Relaxed surfaces of SnRbSi2Au3Te6 (P3)

Miller indices refer to the conventional cell with roughly a = 7.6 Å, c = 8.3 Å. A slab's termination, or an adsorbate's site, needn't be the most stable one. Unless it was free, the lattice is the bulk crystal's, which may come from another functional.

A (10-10) slab (6 Au, 2 Rb, 4 Si, 2 Sn and 12 Te atoms), relaxed in r2SCAN+rVV10 with the first 9 atoms held:
26
Lattice="7.6313 0 0 0 8.2971 0 0 0 27.2907" pbc="T T F"
Au 6.07 4.148 11.782
Au 1.603 4.148 11.854
Te 2.597 1.864 12.64
Te 5.135 6.455 12.577
Sn 0 0.07 12.732
Au 7.59 4.148 14.559
Rb 3.816 4.23 14.935
Te 6.412 1.864 15.027
Te 1.114 6.455 14.97
Rb 0.001 4.238 8.141
Te 4.788 6.519 8.308
Te 2.727 1.804 8.37
Au 3.77 4.158 8.472
Si 3.805 1.182 10.517
Si 3.828 7.138 10.514
Te 6.274 1.861 10.551
Te 1.365 6.457 10.668
Si 7.619 1.189 17.134
Te 2.507 1.727 17.119
Si 0.005 7.146 17.129
Te 5.118 6.616 17.189
Au 2.173 4.086 18.167
Au 5.473 4.25 18.218
Te 1.285 6.323 19.148
Sn 3.804 0.054 19.234
Te 6.375 2.009 19.179

A (11-20) slab (9 Au, 3 Rb, 6 Si, 3 Sn and 18 Te atoms), relaxed in r2SCAN+rVV10 with the first 15 atoms held:
39
Lattice="8.2971 0 0 0 13.2179 0 0 0 28.403" pbc="T T F"
Au 4.148 1.325 11.987
Au 4.148 7.863 12.638
Te 1.864 6.608 12.822
Te 1.864 2.111 12.981
Te 1.864 11.107 12.98
Si 1.186 0 14.2
Si 7.135 0 14.2
Rb 4.23 4.406 14.2
Sn 0.07 8.812 14.2
Au 4.148 10.639 14.158
Te 6.455 11.051 15.314
Te 6.455 2.049 15.52
Te 6.455 6.728 15.581
Au 4.148 7.934 15.803
Au 4.148 1.254 16.454
Te 6.388 6.336 8.055
Au 4.16 7.481 8.656
Te 1.83 8.563 8.952
Te 2.174 4.438 9.371
Rb 4.266 10.882 10.154
Sn 0.24 2.348 10.449
Si 7.236 6.466 10.355
Si 1.272 6.623 10.372
Au 4.414 4.107 10.66
Te 6.788 4.34 11.749
Te 6.49 8.521 11.679
Te 6.454 0.152 11.779
Te 1.843 0.079 16.631
Te 1.54 4.379 16.58
Te 1.825 8.572 16.809
Au 3.906 4.117 17.681
Sn 8.169 2.38 17.974
Si 1.084 6.459 18.046
Si 7.047 6.629 18.033
Rb 4.184 10.893 18.222
Te 6.145 4.42 18.98
Te 6.491 8.507 19.537
Au 4.156 7.421 19.777
Te 1.93 6.247 20.339
